Relaxed point defects in SrHg3Ti4O12 (Im-3)

Each is one defect in a periodic cell, named by the atoms that it adds and removes. Nearby atoms may have rearranged, and its site needn't be the most stable one. Unless it was free, the lattice is the bulk crystal's, which may come from another functional.

O in place of one Ti atom (Hg12O49Sr4Ti15, charge -4), loosely relaxed in r2SCAN:
80
Lattice="-7.7147 -7.7147 0 -7.7147 0 -7.7147 0 -7.7147 -7.7147" pbc="T T T"
Sr -15.334 -15.331 -15.357
O -9.875 -11.574 -13.649
Ti -9.658 -9.646 -13.532
O -6.058 -7.956 -13.364
O -11.518 -9.428 -13.28
O -9.214 -7.771 -13.234
Sr -11.558 -11.594 -11.677
Hg -7.679 -7.791 -11.68
O -13.194 -13.414 -11.639
O -9.469 -9.89 -11.554
Hg -3.918 -7.719 -11.608
O -9.276 -13.041 -11.469
O -6.854 -5.552 -11.369
O -11.634 -9.273 -10.078
O -6.243 -7.724 -9.983
O -11.517 -13.638 -9.847
O -9.348 -7.641 -9.818
Ti -13.519 -9.644 -9.701
Ti -9.641 -9.612 -9.678
Ti -5.83 -9.638 -9.667
Ti -5.804 -5.747 -9.696
Ti -9.677 -13.518 -9.584
O -13.273 -11.553 -9.615
Ti -9.659 -5.801 -9.645
O -7.786 -2.088 -9.46
O -7.793 -9.844 -9.357
O -10.088 -11.452 -9.309
O -7.698 -13.196 -9.248
O -7.763 -5.46 -9.083
O -13.313 -9.423 -7.867
O -5.573 -9.307 -7.864
O -13.211 -6.258 -7.912
O -5.514 -6.19 -7.813
Hg -3.868 -3.904 -7.761
O -9.975 -9.159 -7.699
O -2.219 -9.232 -7.733
Sr -7.699 -7.706 -7.723
Hg -3.85 -7.674 -7.703
O -2.137 -6.066 -7.674
Hg -11.576 -3.974 -7.724
Hg -7.719 -3.862 -7.704
Hg -7.486 -11.675 -7.646
O -9.844 -6.041 -7.645
Hg -11.622 -7.634 -7.531
O -7.729 -2.281 -6.284
O -5.312 -11.473 -6.212
O -7.717 -9.961 -6.241
O -5.312 -3.997 -6.185
O -7.792 -13.308 -6.088
O -7.613 -5.655 -6.025
O -2.204 -3.848 -5.953
Ti -9.677 -9.653 -5.861
Ti -5.735 -9.7 -5.866
Ti -5.783 -1.958 -5.859
Ti -5.744 -5.873 -5.779
Ti -9.564 -5.763 -5.781
Ti -1.805 -5.736 -5.765
O -6.007 -7.779 -5.724
O -3.849 -1.794 -5.566
O -9.115 -7.787 -5.494
O -3.806 -6.178 -5.429
O -11.253 -6.221 -5.328
Hg -7.823 -11.373 -4.022
O -5.995 -9.972 -4
O -6.118 -2.419 -3.971
Hg -7.691 -7.711 -3.908
Hg -3.851 -7.692 -3.878
O -5.901 -5.537 -3.925
Sr -3.865 -3.869 -3.885
O -1.776 -2.211 -3.859
O -1.747 -5.426 -3.778
Hg -7.686 -3.891 -3.843
O -3.943 -1.588 -2.416
O -6.244 -7.708 -2.326
O -3.841 -5.925 -2.214
O -9.397 -7.649 -2.115
Ti -5.766 -5.776 -1.932
Ti -1.927 -1.878 -1.932
O -5.544 -3.822 -1.801
O -2.38 -3.761 -1.604

O in place of one Ti atom (Hg12O49Sr4Ti15, charge -6), loosely relaxed in r2SCAN:
80
Lattice="-7.7147 -7.7147 0 -7.7147 0 -7.7147 0 -7.7147 -7.7147" pbc="T T T"
O -10.098 -11.569 -13.868
Ti -9.624 -9.694 -13.58
O -9.36 -7.734 -13.378
O -6.34 -7.892 -13.256
O -11.51 -9.277 -13.098
Hg -15.118 -12.085 -12.305
Sr -11.601 -11.708 -11.734
Hg -4.188 -7.625 -11.682
O -9.335 -10.12 -11.644
Hg -11.595 -7.753 -11.576
Hg -7.655 -7.717 -11.572
O -5.795 -6.018 -11.463
O -14.049 -11.575 -10.626
O -9.233 -7.844 -10.056
O -11.514 -13.697 -9.957
O -11.538 -9.623 -9.998
Ti -9.652 -13.513 -9.723
Ti -13.546 -9.882 -9.742
Ti -5.742 -9.616 -9.66
O -6.056 -7.806 -9.701
Ti -9.621 -5.767 -9.728
Ti -5.835 -5.591 -9.686
Ti -9.697 -9.702 -9.645
O -9.793 -11.649 -9.495
O -7.709 -13.396 -9.402
O -7.751 -5.701 -9.381
O -7.636 -9.972 -9.241
O -7.707 -2.166 -9.18
O -5.17 -3.862 -8.865
O -9.917 -6.225 -7.872
O -13.221 -6.06 -7.859
Hg -7.591 -11.603 -7.818
O -2.162 -9.381 -7.774
O -9.865 -9.329 -7.795
Sr -7.719 -7.733 -7.779
Hg -3.891 -7.695 -7.837
O -2.238 -6.244 -7.802
Hg -7.77 -3.859 -7.793
O -13.231 -9.289 -7.696
O -5.413 -9.264 -7.665
Sr -15.332 -7.653 -7.683
O -5.612 -6.101 -7.728
Hg -11.721 -4.101 -7.653
Hg -11.651 -7.693 -7.603
Hg -11.39 -11.513 -7.52
O -7.954 -13.145 -6.369
O -7.778 -5.434 -6.302
O -7.707 -9.818 -6.129
O -7.769 -2.208 -6.121
O -2.299 -3.815 -5.987
O -5.462 -11.344 -5.903
Ti -5.852 -5.72 -5.911
O -5.584 -3.817 -5.91
Ti -5.754 -9.575 -5.774
Ti -9.699 -5.871 -5.822
Ti -2.043 -5.913 -5.831
Ti -5.789 -1.898 -5.835
Ti -9.549 -9.631 -5.682
O -9.27 -7.724 -5.639
O -6.266 -7.561 -5.614
O -11.454 -6.059 -5.618
O -3.928 -5.94 -5.565
O -3.831 -1.623 -5.442
O -1.747 -5.586 -3.959
O -9.419 -5.523 -3.95
O -5.96 -9.494 -3.892
O -6.118 -5.413 -3.89
Hg -7.677 -3.865 -3.885
Sr -3.9 -3.868 -3.869
O -1.629 -2.278 -3.889
Hg -7.646 -7.682 -3.846
O -5.944 -2.224 -3.798
O -3.848 -6.129 -2.452
O -9.241 -7.782 -2.275
O -3.776 -1.693 -2.293
O -6.059 -7.785 -2.074
Ti -1.926 -1.925 -1.968
Ti -5.796 -5.93 -1.929
O -2.218 -3.934 -1.807
O -5.339 -3.876 -1.678

O in place of one Ti atom (Hg12O49Sr4Ti15, charge +1, atomic moments summing to 0.9 μB), loosely relaxed in r2SCAN:
80
Lattice="-7.7147 -7.7147 0 -7.7147 0 -7.7147 0 -7.7147 -7.7147" pbc="T T T"
O -9.981 -11.556 -13.679
Ti -9.609 -9.675 -13.508
O -13.214 -13.943 -13.315
O -6.09 -7.426 -13.297
O -9.2 -7.67 -13.16
O -11.89 -14.029 -13.121
O -11.469 -9.267 -13.11
O -9.586 -13.271 -11.622
Sr -11.65 -11.624 -11.609
Hg -7.721 -11.553 -11.554
O -13.638 -9.918 -11.556
O -5.969 -9.811 -11.552
Hg -11.503 -7.712 -11.601
O -9.272 -10.032 -11.528
Hg -7.727 -7.688 -11.547
Hg -3.806 -7.81 -11.404
O -6.165 -5.219 -11.365
O -3.947 -6.132 -10.014
O -11.526 -9.491 -9.935
O -9.359 -7.754 -9.853
O -6.246 -7.699 -9.945
Ti -9.607 -13.529 -9.681
Ti -13.464 -9.656 -9.699
Ti -9.627 -5.809 -9.727
Ti -5.85 -5.786 -9.651
Ti -9.672 -9.709 -9.63
Ti -5.791 -9.703 -9.624
O -7.761 -13.364 -9.414
O -9.929 -11.649 -9.433
O -13.122 -11.548 -9.275
O -7.825 -5.579 -9.272
O -7.663 -2.226 -9.27
O -7.701 -9.946 -9.173
O -13.118 -6.178 -7.965
O -2.277 -6.231 -7.757
Sr -7.667 -15.356 -7.704
Hg -11.544 -11.615 -7.732
Hg -7.58 -11.577 -7.705
O -2.049 -9.372 -7.663
O -9.939 -9.272 -7.683
O -13.161 -9.156 -7.665
O -5.495 -9.137 -7.739
Hg -11.565 -7.715 -7.743
Sr -7.728 -7.733 -7.72
Hg -3.866 -7.703 -7.749
O -10.065 -6.161 -7.68
O -5.668 -6.03 -7.702
Hg -11.622 -4.041 -7.726
Hg -7.638 -3.806 -7.725
O -7.912 -13.103 -6.294
O -7.754 -5.447 -6.2
O -5.317 -11.333 -6.131
O -2.356 -3.786 -6.063
O -7.621 -2.023 -6.052
O -7.71 -9.777 -6.041
O -5.478 -3.776 -6.005
Ti -9.612 -9.654 -5.763
Ti -5.749 -9.631 -5.802
Ti -5.707 -5.848 -5.819
Ti -1.884 -5.781 -5.827
Ti -9.479 -5.747 -5.804
Ti -5.728 -2.026 -5.757
O -9.344 -7.654 -5.543
O -6.155 -7.63 -5.501
O -3.897 -5.929 -5.535
O -3.826 -1.587 -5.317
Hg -7.718 -11.549 -3.985
Hg -7.756 -7.775 -3.875
O -1.748 -5.472 -3.864
O -6.158 -5.325 -3.941
Sr -3.839 -3.869 -3.842
O -1.629 -2.351 -3.83
O -3.916 -6.085 -2.45
O -9.32 -7.805 -2.19
O -6.142 -7.756 -2.246
O -3.825 -1.756 -2.16
Ti -5.801 -5.845 -2.055
O -5.53 -3.851 -1.756
Ti -1.906 -1.999 -1.834
O -2.335 -3.92 -1.622

O in place of one Ti atom (Hg12O49Sr4Ti15, charge +3, atomic moments summing to 0.9 μB), loosely relaxed in r2SCAN:
80
Lattice="-7.7147 -7.7147 0 -7.7147 0 -7.7147 0 -7.7147 -7.7147" pbc="T T T"
Sr -15.363 -15.346 -15.41
O -9.96 -11.576 -13.701
Ti -9.606 -9.699 -13.529
O -13.188 -13.97 -13.299
O -6.067 -7.44 -13.263
O -9.176 -7.661 -13.157
O -11.465 -9.296 -13.149
O -11.856 -14.046 -13.041
O -9.548 -13.254 -11.594
Sr -11.672 -11.641 -11.632
O -9.274 -10.025 -11.555
O -13.674 -9.904 -11.588
O -5.986 -9.832 -11.561
Hg -11.496 -7.718 -11.613
Hg -7.716 -11.561 -11.539
Hg -7.707 -7.668 -11.542
Hg -3.811 -7.811 -11.363
O -6.175 -5.238 -11.358
O -11.543 -9.446 -10.007
O -3.932 -6.058 -9.967
O -9.35 -7.731 -9.897
O -6.234 -7.69 -9.943
Ti -9.645 -13.557 -9.656
Ti -9.693 -9.723 -9.697
Ti -13.484 -9.647 -9.747
Ti -9.608 -5.82 -9.749
Ti -5.764 -9.71 -9.622
Ti -5.859 -5.773 -9.644
O -9.954 -11.598 -9.428
O -13.162 -11.504 -9.284
O -7.669 -2.172 -9.289
O -7.736 -13.224 -9.233
O -7.719 -9.947 -9.175
O -7.825 -5.546 -9.225
O -12.995 -6.27 -7.929
O -5.485 -9.155 -7.759
Hg -11.55 -7.715 -7.76
Hg -7.692 -11.565 -7.711
O -2.058 -9.342 -7.673
O -10.06 -9.18 -7.701
O -13.091 -9.108 -7.682
Sr -7.749 -7.735 -7.734
Hg -3.867 -7.695 -7.75
O -10.111 -6.224 -7.688
O -2.29 -6.2 -7.728
O -5.651 -6.025 -7.685
Hg -11.606 -4.073 -7.712
Hg -3.863 -3.899 -7.739
Hg -7.628 -3.81 -7.72
O -7.907 -13.086 -6.285
O -7.728 -9.906 -6.214
O -7.76 -5.492 -6.168
O -5.32 -11.368 -6.131
O -2.37 -3.792 -6.072
O -7.613 -2.052 -6.11
O -5.477 -3.803 -5.996
Ti -5.692 -9.66 -5.848
Ti -5.731 -5.881 -5.815
Ti -9.471 -5.775 -5.76
Ti -1.916 -5.789 -5.82
Ti -9.69 -9.666 -5.722
Ti -5.732 -2.059 -5.734
O -9.322 -7.69 -5.529
O -6.173 -7.668 -5.535
O -3.899 -5.975 -5.486
O -3.835 -1.614 -5.343
Hg -7.704 -11.545 -4.03
Hg -7.751 -7.796 -3.87
O -6.161 -5.359 -3.906
O -1.732 -5.439 -3.862
O -1.613 -2.316 -3.854
Sr -3.842 -3.866 -3.841
O -3.903 -6.048 -2.439
O -9.308 -7.728 -2.158
O -6.167 -7.703 -2.247
O -3.814 -1.74 -2.187
Ti -5.766 -5.831 -2.062
Ti -1.884 -2.025 -1.807
O -5.507 -3.845 -1.732
O -2.311 -3.896 -1.616

O in place of one Ti atom (Hg12O49Sr4Ti15, charge -1, atomic moments summing to 0.9 μB), loosely relaxed in r2SCAN:
80
Lattice="-7.7147 -7.7147 0 -7.7147 0 -7.7147 0 -7.7147 -7.7147" pbc="T T T"
Sr -15.332 -15.353 -15.361
O -10.002 -11.536 -13.615
Ti -9.6 -9.665 -13.495
O -6.217 -7.944 -13.325
O -9.239 -7.666 -13.21
O -11.584 -9.254 -13.071
O -11.722 -13.729 -12.959
O -13.07 -13.514 -13.048
O -13.603 -13.209 -11.835
Sr -11.568 -11.504 -11.565
O -13.851 -10.085 -11.634
Hg -11.52 -7.694 -11.559
Hg -7.715 -7.654 -11.611
O -9.372 -13.064 -11.537
Hg -7.735 -11.574 -11.505
O -9.468 -9.878 -11.483
O -11.585 -13.801 -10.049
O -6.212 -7.747 -10.021
O -11.645 -9.472 -9.912
O -9.369 -7.703 -9.788
Ti -9.626 -13.548 -9.611
O -13.278 -11.669 -9.577
Ti -13.507 -9.665 -9.633
Ti -5.794 -9.681 -9.623
Ti -9.675 -9.636 -9.623
Ti -5.727 -5.856 -9.564
Ti -9.625 -5.803 -9.625
O -7.726 -13.358 -9.378
O -7.697 -5.582 -9.356
O -10.069 -11.575 -9.31
O -7.806 -2.204 -9.332
O -7.802 -9.947 -9.2
O -13.106 -6.308 -7.97
O -13.395 -9.45 -7.791
O -5.632 -9.219 -7.789
O -5.505 -6.192 -7.801
Hg -7.571 -3.848 -7.786
Hg -11.577 -11.567 -7.733
Hg -7.556 -11.571 -7.692
Sr -7.733 -7.721 -7.71
O -2.215 -6.102 -7.719
O -9.839 -5.994 -7.664
Hg -11.58 -3.957 -7.749
O -2.21 -9.298 -7.649
O -10 -9.187 -7.629
Hg -3.828 -7.754 -7.636
Hg -11.592 -7.726 -7.637
O -7.822 -13.129 -6.275
O -5.3 -11.303 -6.242
O -7.659 -5.476 -6.172
O -5.392 -3.914 -6.204
O -7.775 -9.741 -6.067
O -7.795 -2.281 -6.1
O -2.233 -3.78 -5.938
Ti -9.627 -9.679 -5.754
Ti -5.768 -9.621 -5.792
Ti -9.42 -5.669 -5.823
Ti -1.819 -5.745 -5.828
Ti -5.803 -1.926 -5.753
Ti -5.647 -5.82 -5.726
O -6.086 -7.658 -5.637
O -3.809 -5.959 -5.515
O -9.35 -7.569 -5.425
O -3.903 -1.667 -5.399
Hg -7.715 -11.562 -3.933
Hg -7.755 -7.746 -3.887
O -5.963 -5.479 -3.934
O -6.11 -2.401 -3.869
O -1.57 -5.355 -3.829
Sr -3.843 -3.86 -3.85
O -1.794 -2.165 -3.798
Hg -3.795 -0.112 -3.795
O -3.808 -6.053 -2.403
O -6.204 -7.801 -2.346
O -3.943 -1.757 -2.2
O -9.424 -7.721 -2.103
Ti -5.796 -5.826 -1.955
Ti -1.928 -1.943 -1.89
O -5.574 -3.902 -1.74
O -2.348 -3.872 -1.624

O in place of one Ti atom (Hg12O49Sr4Ti15, charge -3, atomic moments summing to 0.9 μB), loosely relaxed in r2SCAN:
80
Lattice="-7.7147 -7.7147 0 -7.7147 0 -7.7147 0 -7.7147 -7.7147" pbc="T T T"
Sr -15.313 -15.322 -15.356
O -9.867 -11.566 -13.655
Ti -9.67 -9.643 -13.53
O -11.555 -9.448 -13.251
O -6.071 -7.955 -13.343
O -9.234 -7.751 -13.214
O -13.197 -13.407 -11.7
Sr -11.529 -11.582 -11.674
Hg -7.714 -7.851 -11.651
O -9.472 -9.873 -11.556
O -9.274 -13.04 -11.475
O -6.791 -5.643 -11.434
O -11.661 -9.314 -10.106
O -6.235 -7.712 -10.005
O -11.511 -13.651 -9.85
O -9.374 -7.62 -9.843
Ti -5.82 -9.665 -9.671
Ti -13.525 -9.649 -9.692
Ti -9.642 -9.613 -9.671
Ti -5.78 -5.773 -9.659
Ti -9.666 -13.522 -9.586
O -13.277 -11.579 -9.647
Ti -9.661 -5.786 -9.599
O -7.801 -9.822 -9.37
O -7.803 -2.092 -9.442
O -7.686 -13.193 -9.261
O -10.086 -11.452 -9.311
O -7.732 -5.455 -9.109
O -13.338 -9.456 -7.869
O -5.601 -9.317 -7.856
O -13.162 -6.273 -7.935
O -5.49 -6.208 -7.813
Hg -3.867 -3.894 -7.761
Hg -7.496 -11.668 -7.653
O -2.241 -9.209 -7.71
O -9.993 -9.149 -7.716
Sr -7.706 -7.696 -7.724
Hg -3.841 -7.678 -7.696
O -9.818 -6.018 -7.661
O -2.128 -6.04 -7.673
Hg -11.584 -3.995 -7.706
Hg -7.707 -3.864 -7.697
Hg -11.615 -7.65 -7.543
O -7.744 -9.941 -6.262
O -7.75 -2.266 -6.263
O -5.333 -11.48 -6.207
O -5.324 -4.003 -6.19
O -7.786 -13.303 -6.1
O -7.602 -5.655 -6.027
O -2.195 -3.829 -5.962
Ti -5.749 -9.712 -5.895
Ti -9.671 -9.647 -5.855
Ti -5.783 -1.951 -5.855
Ti -5.737 -5.878 -5.753
Ti -9.549 -5.756 -5.769
Ti -1.797 -5.716 -5.793
O -5.991 -7.783 -5.703
O -3.86 -1.802 -5.583
O -9.12 -7.77 -5.503
O -3.787 -6.141 -5.395
O -11.236 -6.234 -5.328
O -6.138 -10.051 -3.999
O -6.125 -2.412 -3.962
Hg -7.839 -11.407 -3.95
Hg -7.692 -7.725 -3.907
Hg -3.843 -7.705 -3.878
O -5.906 -5.537 -3.915
Hg -7.692 -3.886 -3.851
Sr -3.862 -3.861 -3.892
O -1.807 -2.164 -3.856
Hg -3.884 -0.024 -3.905
O -1.655 -5.279 -3.765
O -3.955 -1.572 -2.392
O -6.227 -7.722 -2.333
O -3.816 -5.915 -2.246
O -9.391 -7.643 -2.098
Ti -5.766 -5.786 -1.941
Ti -1.928 -1.876 -1.925
O -5.537 -3.824 -1.801
O -2.386 -3.747 -1.584

O in place of one Ti atom (Hg12O49Sr4Ti15, charge -5, atomic moments summing to 0.9 μB), loosely relaxed in r2SCAN:
80
Lattice="-7.7147 -7.7147 0 -7.7147 0 -7.7147 0 -7.7147 -7.7147" pbc="T T T"
O -10.074 -11.583 -13.865
Ti -9.61 -9.694 -13.627
O -9.371 -7.726 -13.408
O -6.339 -7.907 -13.243
O -11.497 -9.269 -13.101
Hg -15.039 -12.118 -12.349
Sr -11.499 -11.633 -11.739
O -9.302 -10.094 -11.652
Hg -7.732 -7.838 -11.582
Hg -11.577 -7.748 -11.576
Hg -4.127 -7.621 -11.641
O -6.122 -6.152 -11.41
O -13.816 -11.732 -10.717
O -11.587 -13.616 -10.017
O -11.546 -9.653 -9.983
O -9.263 -7.826 -10.015
Ti -13.535 -9.847 -9.759
Ti -9.62 -13.505 -9.723
Ti -5.725 -9.621 -9.681
O -5.988 -7.743 -9.721
Ti -9.595 -5.758 -9.734
Ti -9.693 -9.705 -9.612
Ti -5.784 -5.614 -9.603
O -9.789 -11.644 -9.491
O -7.733 -13.394 -9.416
O -7.629 -9.93 -9.266
O -7.77 -5.644 -9.32
O -7.682 -2.212 -9.277
O -5.341 -3.826 -8.762
O -13.266 -5.996 -7.874
Hg -7.574 -11.581 -7.842
O -9.837 -9.365 -7.782
O -2.131 -9.402 -7.793
Sr -7.71 -7.724 -7.766
Hg -3.877 -7.706 -7.815
O -9.971 -6.234 -7.849
O -2.285 -6.232 -7.833
Hg -7.759 -3.865 -7.756
O -13.197 -9.229 -7.705
O -5.426 -9.223 -7.679
Sr -15.321 -7.65 -7.678
O -5.628 -6.094 -7.7
Hg -11.705 -4.102 -7.671
Hg -11.657 -7.665 -7.611
Hg -11.44 -11.507 -7.541
O -7.981 -13.132 -6.396
O -7.791 -5.481 -6.246
O -7.751 -2.198 -6.158
O -7.689 -9.841 -6.119
O -2.299 -3.83 -6.017
O -5.413 -11.334 -5.926
Ti -5.871 -5.71 -5.871
O -5.602 -3.809 -5.887
Ti -5.742 -9.571 -5.774
Ti -9.714 -5.891 -5.812
Ti -2.052 -5.897 -5.815
Ti -5.748 -1.879 -5.834
Ti -9.543 -9.651 -5.695
O -9.29 -7.744 -5.644
O -6.245 -7.569 -5.577
O -3.933 -5.93 -5.559
O -11.48 -6.076 -5.521
O -3.818 -1.651 -5.444
O -1.738 -5.57 -3.951
O -5.988 -9.531 -3.888
Hg -7.66 -7.689 -3.85
O -9.432 -5.543 -3.941
O -6.137 -5.391 -3.879
Hg -7.692 -3.856 -3.904
Sr -3.886 -3.871 -3.874
O -1.623 -2.308 -3.897
O -5.943 -2.193 -3.8
O -3.858 -6.123 -2.444
O -9.258 -7.78 -2.287
O -3.768 -1.677 -2.314
O -6.047 -7.785 -2.087
Ti -1.902 -1.953 -1.996
Ti -5.778 -5.927 -1.944
O -2.237 -3.927 -1.793
O -5.345 -3.839 -1.702

Sr in place of one O atom (Hg12O47Sr5Ti16, charge +4), loosely relaxed in r2SCAN:
80
Lattice="-7.7147 -7.7147 0 -7.7147 0 -7.7147 0 -7.7147 -7.7147" pbc="T T T"
O -13.059 -11.787 -13.873
O -9.846 -11.579 -13.649
Ti -13.009 -13.739 -13.509
Ti -9.611 -9.696 -13.508
O -6.02 -7.789 -13.433
O -11.564 -9.462 -13.292
O -9.073 -7.602 -13.213
O -13.661 -13.356 -11.771
Sr -11.584 -11.538 -11.585
Hg -7.709 -11.527 -11.582
O -9.524 -9.829 -11.597
Hg -7.691 -7.678 -11.569
O -9.244 -13.053 -11.474
Hg -11.651 -7.796 -11.547
O -9.322 -5.449 -11.474
Hg -8 -3.79 -10.333
O -11.678 -9.363 -10.058
O -11.564 -13.616 -9.968
O -6.198 -7.704 -10.013
O -9.472 -7.675 -9.786
Ti -5.849 -9.672 -9.68
Ti -13.534 -9.632 -9.689
Ti -9.675 -9.605 -9.702
Ti -5.711 -5.842 -9.66
Ti -9.665 -13.453 -9.649
O -13.349 -11.58 -9.587
Ti -9.775 -5.882 -9.609
O -7.808 -9.759 -9.502
O -10.086 -11.487 -9.331
O -7.824 -1.872 -9.327
O -7.699 -13.202 -9.187
O -7.686 -5.592 -9.109
Hg -7.767 -11.488 -7.959
O -5.607 -9.428 -7.855
O -13.311 -9.447 -7.84
Hg -11.578 -7.787 -7.819
Sr -7.717 -7.754 -7.751
O -13.178 -6.24 -7.755
O -5.42 -6.208 -7.794
Hg -11.569 -11.552 -7.749
Hg -3.898 -11.562 -7.73
O -9.977 -9.267 -7.703
O -2.256 -9.165 -7.688
Hg -3.876 -7.72 -7.745
O -9.863 -6.056 -7.616
O -2.045 -6.023 -7.602
Hg -7.595 -3.885 -7.561
O -7.733 -9.983 -6.411
O -5.344 -3.959 -6.169
O -7.725 -2.196 -6.22
O -7.635 -5.668 -6.085
O -2.134 -3.953 -5.899
Ti -9.676 -9.631 -5.789
Ti -5.703 -9.553 -5.841
Ti -2.195 -5.884 -5.762
Ti -9.484 -5.758 -5.822
Ti -5.806 -5.809 -5.755
Ti -5.741 -1.937 -5.84
O -6.037 -7.766 -5.693
O -9.171 -7.777 -5.469
O -3.85 -1.788 -5.527
O -11.311 -6.188 -5.264
O -3.897 -6.2 -5.341
Sr -7.525 -11.906 -5.117
O -6.142 -10.06 -4.059
O -6.107 -2.344 -4.005
Hg -7.723 -7.784 -3.855
O -5.976 -5.529 -3.918
Sr -3.851 -3.829 -3.837
O -1.692 -2.241 -3.834
Hg -3.797 -0.069 -3.807
O -3.95 -1.635 -2.359
O -6.197 -7.682 -2.316
O -3.891 -5.977 -2.222
O -9.495 -7.596 -2.12
Ti -5.799 -5.766 -1.975
Ti -2.061 -1.773 -1.896
O -5.588 -3.856 -1.848
O -2.437 -3.748 -1.557
Sr -7.71 -7.714 -0.026

Sr in place of one Ti atom (Hg12O48Sr5Ti15, charge -2), loosely relaxed in r2SCAN:
80
Lattice="-7.7147 -7.7147 0 -7.7147 0 -7.7147 0 -7.7147 -7.7147" pbc="T T T"
O -9.987 -11.579 -13.61
Sr -13.496 -13.499 -13.505
Ti -9.642 -9.643 -13.501
O -9.294 -7.71 -13.386
O -11.497 -9.249 -13.099
O -6.395 -7.978 -13.132
O -13.615 -9.993 -11.578
O -9.242 -13.099 -11.5
Sr -11.546 -11.544 -11.544
O -9.394 -9.872 -11.538
Hg -7.767 -7.757 -11.514
O -6.155 -5.171 -11.309
O -11.578 -13.616 -9.992
O -11.537 -9.394 -9.879
O -9.223 -7.692 -9.857
O -6.059 -7.683 -9.876
Ti -9.659 -9.658 -9.658
Ti -9.646 -13.503 -9.642
Ti -13.499 -9.647 -9.642
Ti -5.786 -9.643 -9.644
Ti -9.646 -5.787 -9.638
Ti -5.744 -5.778 -9.609
O -9.879 -11.543 -9.398
O -7.748 -2.176 -9.41
O -7.709 -13.39 -9.296
O -13.098 -11.504 -9.252
O -7.699 -9.858 -9.222
O -7.759 -5.483 -9.222
O -13.135 -6.414 -7.984
Hg -7.76 -11.509 -7.769
O -5.475 -9.22 -7.767
Hg -11.506 -7.771 -7.76
O -2.328 -6.187 -7.783
O -2.178 -9.415 -7.747
O -13.387 -9.297 -7.713
O -9.855 -9.217 -7.696
Sr -7.689 -7.689 -7.684
Hg -3.89 -7.704 -7.691
O -9.871 -6.059 -7.675
O -5.612 -6.037 -7.703
Hg -7.692 -3.892 -7.705
Hg -3.867 -3.88 -7.683
O -7.976 -13.127 -6.401
O -5.167 -11.304 -6.158
O -7.785 -2.326 -6.189
O -7.678 -9.875 -6.052
O -2.353 -3.809 -6.091
O -7.701 -5.614 -6.039
O -5.531 -3.868 -5.959
Ti -9.644 -9.644 -5.788
Ti -5.787 -5.786 -5.787
Ti -1.959 -5.828 -5.791
Ti -9.61 -5.742 -5.776
Ti -5.796 -1.959 -5.828
Ti -5.779 -9.61 -5.743
O -6.032 -7.707 -5.617
O -9.214 -7.764 -5.472
O -3.869 -5.959 -5.532
O -3.891 -1.701 -5.517
O -11.307 -6.162 -5.174
Hg -7.704 -7.694 -3.894
Hg -3.883 -7.681 -3.866
O -5.957 -5.538 -3.871
O -1.7 -5.516 -3.892
Hg -7.68 -3.868 -3.881
Sr -3.883 -3.885 -3.88
O -1.717 -2.353 -3.877
Hg -0.064 -3.805 -3.811
O -6.096 -2.358 -3.81
Hg -3.817 -0.065 -3.801
O -3.873 -1.716 -2.352
O -6.192 -7.788 -2.326
O -3.812 -6.092 -2.35
O -9.409 -7.745 -2.172
Ti -5.828 -5.793 -1.964
Ti -1.915 -1.911 -1.915
O -5.52 -3.894 -1.699
O -2.349 -3.88 -1.712
Hg -3.8 -3.809 -0.063
Sr -0.029 -0.033 -0.023

Hg in place of one O atom (Hg13O47Sr4Ti16, charge +2), loosely relaxed in r2SCAN:
80
Lattice="-7.7147 -7.7147 0 -7.7147 0 -7.7147 0 -7.7147 -7.7147" pbc="T T T"
O -10.049 -11.567 -13.852
O -13.166 -11.521 -13.622
Ti -13.268 -13.564 -13.529
Ti -9.668 -9.671 -13.508
O -9.44 -7.706 -13.357
O -11.524 -13.697 -13.194
O -6.257 -7.579 -13.177
O -11.551 -9.351 -13.104
Sr -11.54 -11.556 -11.566
Hg -7.716 -11.525 -11.602
O -9.327 -10.073 -11.631
Hg -7.732 -7.681 -11.586
O -13.742 -13.09 -11.529
O -13.661 -9.88 -11.474
Hg -11.617 -7.798 -11.508
Hg -7.647 -3.744 -11.024
O -11.553 -13.826 -10.054
O -9.256 -7.761 -10.03
O -11.481 -9.478 -9.901
O -5.98 -7.685 -9.806
Ti -9.61 -13.498 -9.727
Ti -5.715 -9.55 -9.683
Ti -9.641 -5.792 -9.729
Ti -5.759 -5.785 -9.667
Ti -9.611 -9.661 -9.626
Ti -13.397 -9.591 -9.595
O -9.835 -11.645 -9.524
O -7.732 -13.413 -9.36
O -7.627 -9.778 -9.424
O -7.714 -5.599 -9.397
O -13.041 -11.58 -9.304
O -7.607 -2.221 -9.194
Hg -7.564 -11.49 -8.128
O -9.752 -9.437 -7.765
Hg -3.893 -7.75 -7.776
Sr -7.712 -7.742 -7.756
O -9.976 -6.215 -7.833
O -2.303 -6.189 -7.76
Hg -11.57 -11.561 -7.734
O -2.087 -9.383 -7.741
Hg -11.524 -7.736 -7.726
O -13.353 -6.027 -7.658
O -5.617 -6.036 -7.667
Hg -7.743 -3.822 -7.696
Sr -7.719 -0.016 -7.716
O -13.142 -9.203 -7.625
O -5.489 -9.24 -7.635
O -7.807 -5.446 -6.242
O -7.695 -9.884 -6.053
O -2.516 -3.865 -6.067
O -7.694 -2.066 -6.049
O -5.573 -3.787 -5.925
Hg -7.904 -12.43 -5.801
Ti -5.813 -9.68 -5.75
Ti -9.646 -9.646 -5.771
Ti -2.378 -5.985 -5.818
Ti -9.623 -5.847 -5.807
Ti -5.945 -5.766 -5.845
Ti -5.818 -1.958 -5.753
O -9.353 -7.718 -5.683
O -6.272 -7.64 -5.463
O -11.538 -9.272 -5.393
O -4.099 -6.059 -5.367
O -1.793 -5.527 -3.995
O -9.425 -5.571 -3.945
O -1.631 -2.326 -3.894
Hg -7.716 -7.761 -3.842
O -6.181 -5.339 -3.804
Sr -3.883 -3.832 -3.848
O -5.898 -2.123 -3.808
Hg -3.804 -0.031 -3.827
O -9.214 -7.802 -2.256
O -3.894 -6.06 -2.35
O -3.774 -1.75 -2.166
O -5.99 -7.72 -2.075
Ti -5.779 -5.806 -1.967
Ti -1.94 -1.94 -1.884
O -2.152 -3.918 -1.774
O -5.375 -3.856 -1.618
Hg -3.853 -3.859 -0.023
